Relaxed structures from a DFT study of an adatom of Ni on free-standing monolayer 2H-MoTe2

They can include metastable forms and reference structures, such as a clean host or a free molecule. Learned potentials proposed many of the starting structures, and made any amorphous part.

A slab (Mo36NiTe72), relaxed in HSE06:
109
Lattice="21.0747 0 0 -10.5374 18.2512 0 0 0 20" pbc="T T F"
Te 3.508 2.025 7.727
Te 7.019 2.029 7.704
Te 10.537 2.028 7.692
Te 14.055 2.029 7.704
Te 17.567 2.025 7.727
Te -1.756 5.06 7.716
Te 1.756 5.06 7.716
Te 5.267 5.064 7.704
Te 8.781 5.069 7.692
Te 12.294 5.069 7.691
Te 15.808 5.064 7.704
Te -3.512 8.111 7.691
Te 0 8.103 7.701
Te 3.512 8.111 7.691
Te 7.026 8.111 7.692
Te 10.537 8.111 7.691
Te 14.049 8.111 7.693
Te -5.269 11.154 7.691
Te -1.757 11.153 7.692
Te 1.757 11.153 7.691
Te 5.269 11.154 7.691
Te 8.785 11.157 7.704
Te 12.29 11.157 7.704
Te -7.033 14.2 7.716
Te -3.52 14.199 7.701
Te 0 14.196 7.691
Te 3.52 14.199 7.701
Te 7.033 14.2 7.716
Te 10.537 14.2 7.726
Te -5.277 17.241 7.716
Te -1.757 17.237 7.691
Te 1.757 17.237 7.691
Te 5.277 17.241 7.716
Te 0 1.997 7.797
Te -8.808 17.252 7.797
Te 8.807 17.252 7.798
Mo 3.54 0.017 9.529
Mo 17.535 0.018 9.529
Mo 5.269 3.042 9.503
Mo 8.783 3.044 9.481
Mo 12.291 3.044 9.481
Mo 15.806 3.042 9.503
Mo 1.785 3.056 9.528
Mo 19.289 3.056 9.529
Mo -3.517 6.095 9.488
Mo 0 6.083 9.5
Mo 3.517 6.094 9.488
Mo 7.028 6.084 9.481
Mo 10.537 6.083 9.478
Mo 14.047 6.084 9.481
Mo -5.267 9.126 9.478
Mo -1.758 9.126 9.48
Mo 1.758 9.127 9.48
Mo 5.267 9.126 9.478
Mo 8.782 9.122 9.481
Mo 12.292 9.122 9.481
Mo -7.017 12.157 9.488
Mo -3.512 12.165 9.48
Mo 0 12.167 9.478
Mo 3.512 12.164 9.48
Mo 7.017 12.158 9.488
Mo 10.537 12.167 9.503
Mo -5.269 15.209 9.5
Mo -1.754 15.21 9.48
Mo 1.754 15.21 9.48
Mo 5.269 15.209 9.5
Mo 8.783 15.176 9.528
Mo 12.291 15.176 9.528
Mo -3.501 18.249 9.488
Mo 0 18.249 9.478
Mo 3.5 18.248 9.488
Mo 0 0 9.615
Te 3.533 2.039 11.316
Te 7.038 2.028 11.276
Te 10.537 2.027 11.266
Te 14.037 2.028 11.275
Te 17.542 2.039 11.316
Te -1.774 5.105 11.292
Te 1.774 5.105 11.292
Te 5.276 5.08 11.275
Te 8.784 5.071 11.267
Te 12.29 5.071 11.268
Te 15.799 5.08 11.276
Te -3.515 8.122 11.272
Te 0 8.122 11.272
Te 3.515 8.122 11.271
Te 7.024 8.112 11.266
Te 10.537 8.108 11.268
Te 14.05 8.112 11.266
Te -5.261 11.145 11.272
Te 5.26 11.145 11.272
Te 8.775 11.141 11.275
Te 12.299 11.141 11.275
Te -1.754 11.154 11.266
Te 1.754 11.154 11.267
Te -7.003 14.162 11.292
Te -3.503 14.189 11.272
Te 0 14.193 11.267
Te 3.503 14.189 11.272
Te 7.003 14.162 11.292
Te 10.537 14.171 11.316
Te -5.229 17.234 11.293
Te -1.745 17.234 11.271
Te 1.745 17.234 11.272
Te 5.229 17.234 11.293
Te 0 2.167 11.363
Te -8.661 17.167 11.364
Te 8.66 17.167 11.363
Ni 0 0 12.309

A slab (Mo36NiTe72, charge +1, net moment 1 μB), relaxed in rev-vdW-DF2:
109
Lattice="21.2289 0 0 -10.6145 18.3848 0 0 0 20" pbc="T T F"
Te 3.535 2.041 7.709
Te 7.071 2.046 7.687
Te 10.614 2.044 7.674
Te 14.158 2.046 7.688
Te 17.694 2.041 7.709
Te -1.769 5.096 7.703
Te 1.77 5.097 7.702
Te 5.307 5.102 7.687
Te 8.847 5.108 7.671
Te 12.383 5.108 7.67
Te 15.922 5.101 7.687
Te -3.537 8.172 7.672
Te 0 8.164 7.682
Te 3.538 8.172 7.672
Te 7.078 8.172 7.675
Te 10.615 8.171 7.671
Te 14.152 8.171 7.676
Te -5.308 11.237 7.673
Te -1.77 11.236 7.674
Te 1.77 11.236 7.674
Te 5.308 11.237 7.673
Te 8.851 11.239 7.689
Te 12.378 11.239 7.689
Te -7.087 14.305 7.705
Te -3.547 14.304 7.683
Te 0 14.301 7.674
Te 3.546 14.304 7.684
Te 7.086 14.305 7.705
Te 10.614 14.304 7.711
Te -5.318 17.37 7.704
Te -1.77 17.363 7.672
Te 1.77 17.363 7.672
Te 5.317 17.369 7.704
Te 0 2.013 7.784
Te -8.872 17.379 7.785
Te 8.871 17.379 7.786
Mo 3.562 0.025 9.541
Mo 7.092 0.001 9.496
Mo 14.136 0 9.496
Mo 17.666 0.025 9.542
Mo 1.802 3.074 9.54
Mo 5.307 3.064 9.511
Mo 8.848 3.07 9.487
Mo 12.38 3.071 9.487
Mo 15.923 3.064 9.512
Mo 19.426 3.073 9.541
Mo -3.546 6.143 9.495
Mo 0.001 6.131 9.508
Mo 3.546 6.143 9.495
Mo 7.083 6.129 9.487
Mo 10.615 6.129 9.484
Mo 14.146 6.128 9.488
Mo -5.304 9.195 9.484
Mo -1.771 9.194 9.487
Mo 1.771 9.194 9.487
Mo 5.305 9.195 9.484
Mo 8.85 9.187 9.489
Mo 12.38 9.187 9.489
Mo -7.068 12.243 9.497
Mo 7.068 12.243 9.498
Mo -3.539 12.255 9.488
Mo 0 12.258 9.485
Mo 3.539 12.255 9.488
Mo 10.615 12.259 9.514
Mo -5.306 15.321 9.51
Mo -1.768 15.322 9.488
Mo 1.767 15.323 9.488
Mo 5.306 15.321 9.51
Mo 8.854 15.288 9.543
Mo 12.374 15.288 9.542
Mo 0 18.382 9.484
Mo -0.001 0.001 9.622
Te 7.092 2.047 11.307
Te 10.614 2.043 11.296
Te 14.136 2.046 11.307
Te -1.79 5.148 11.323
Te 1.79 5.148 11.323
Te 5.318 5.12 11.307
Te 8.85 5.11 11.299
Te 12.379 5.11 11.3
Te 15.912 5.12 11.307
Te -3.541 8.185 11.304
Te 0 8.185 11.305
Te 3.542 8.185 11.304
Te 7.076 8.171 11.296
Te 10.615 8.166 11.301
Te 14.154 8.171 11.296
Te -5.298 11.226 11.305
Te -1.767 11.237 11.298
Te 1.767 11.237 11.298
Te 5.298 11.226 11.305
Te 8.84 11.22 11.309
Te 12.389 11.22 11.309
Te -7.053 14.262 11.325
Te -3.527 14.294 11.306
Te -0.001 14.298 11.298
Te 3.526 14.293 11.306
Te 7.052 14.262 11.325
Te -5.263 17.363 11.324
Te -1.757 17.361 11.304
Te 1.755 17.361 11.305
Te 5.262 17.363 11.325
Te 3.562 2.058 11.354
Te 17.667 2.058 11.356
Te 0 2.2 11.403
Te 10.614 14.272 11.358
Te -8.71 17.287 11.404
Te 8.711 17.287 11.405
Ni 0.001 0.001 12.33

A slab (Mo36NiTe72), relaxed in rev-vdW-DF2:
109
Lattice="21.2289 0 0 -10.6145 18.3848 0 0 0 20" pbc="T T F"
Te 3.533 2.04 7.719
Te 7.07 2.045 7.697
Te 10.614 2.044 7.685
Te 14.159 2.045 7.697
Te 17.696 2.04 7.718
Te -1.769 5.099 7.708
Te 1.769 5.1 7.708
Te 5.306 5.101 7.697
Te 8.845 5.107 7.684
Te 12.384 5.107 7.684
Te 15.923 5.101 7.697
Te -3.538 8.171 7.683
Te 0 8.164 7.694
Te 3.538 8.172 7.683
Te 7.077 8.171 7.685
Te 10.615 8.171 7.684
Te 14.152 8.17 7.686
Te -5.307 11.235 7.683
Te -1.77 11.236 7.685
Te 1.769 11.236 7.684
Te 5.307 11.235 7.683
Te 8.85 11.239 7.697
Te 12.379 11.239 7.697
Te -7.084 14.303 7.708
Te -3.545 14.303 7.694
Te 0 14.3 7.684
Te 3.545 14.304 7.695
Te 7.083 14.303 7.708
Te 10.614 14.304 7.718
Te -5.315 17.368 7.708
Te -1.769 17.363 7.683
Te 1.769 17.363 7.683
Te 5.314 17.368 7.708
Te 0 2.015 7.792
Te -8.87 17.377 7.793
Te 8.87 17.378 7.793
Mo 3.569 0.02 9.544
Mo 7.09 -0.002 9.503
Mo 10.615 -0.002 9.493
Mo 17.659 0.02 9.544
Mo 1.801 3.082 9.544
Mo 5.307 3.064 9.518
Mo 8.847 3.067 9.497
Mo 12.381 3.067 9.497
Mo 15.923 3.064 9.519
Mo 19.427 3.081 9.544
Mo -3.543 6.142 9.503
Mo 0 6.129 9.516
Mo 3.543 6.142 9.503
Mo 7.079 6.129 9.497
Mo 10.615 6.128 9.494
Mo 14.149 6.128 9.497
Mo -5.305 9.194 9.493
Mo -1.772 9.194 9.496
Mo 1.771 9.195 9.496
Mo 5.306 9.194 9.493
Mo 8.847 9.188 9.497
Mo 12.382 9.189 9.497
Mo -7.068 12.245 9.503
Mo 7.067 12.246 9.503
Mo -3.539 12.254 9.496
Mo 0 12.257 9.494
Mo 3.538 12.253 9.496
Mo 10.614 12.258 9.519
Mo -5.308 15.321 9.515
Mo -1.767 15.322 9.496
Mo 1.766 15.322 9.496
Mo 5.308 15.321 9.516
Mo 8.847 15.284 9.544
Mo 12.381 15.284 9.544
Mo 3.524 18.382 9.503
Mo 0 0 9.628
Te 7.089 2.044 11.313
Te 10.614 2.042 11.304
Te 14.139 2.044 11.313
Te -1.788 5.147 11.33
Te 1.789 5.147 11.331
Te 5.314 5.118 11.313
Te 8.848 5.109 11.306
Te 12.381 5.108 11.306
Te 15.915 5.118 11.313
Te -3.542 8.183 11.31
Te 0 8.184 11.31
Te 3.542 8.184 11.31
Te 7.076 8.171 11.304
Te 10.615 8.167 11.307
Te 14.153 8.171 11.304
Te -5.299 11.226 11.31
Te -1.767 11.237 11.305
Te 1.767 11.237 11.306
Te 5.299 11.226 11.31
Te 8.839 11.223 11.313
Te 12.389 11.223 11.313
Te -7.052 14.262 11.33
Te -3.528 14.294 11.31
Te 0 14.297 11.306
Te 3.528 14.294 11.31
Te 7.052 14.262 11.331
Te -5.263 17.361 11.33
Te -1.757 17.361 11.31
Te 1.757 17.361 11.31
Te 5.263 17.361 11.331
Te 3.558 2.055 11.355
Te 17.671 2.054 11.356
Te 0 2.199 11.405
Te 10.614 14.276 11.356
Te -8.71 17.285 11.405
Te 8.71 17.285 11.406
Ni 0 0 12.317
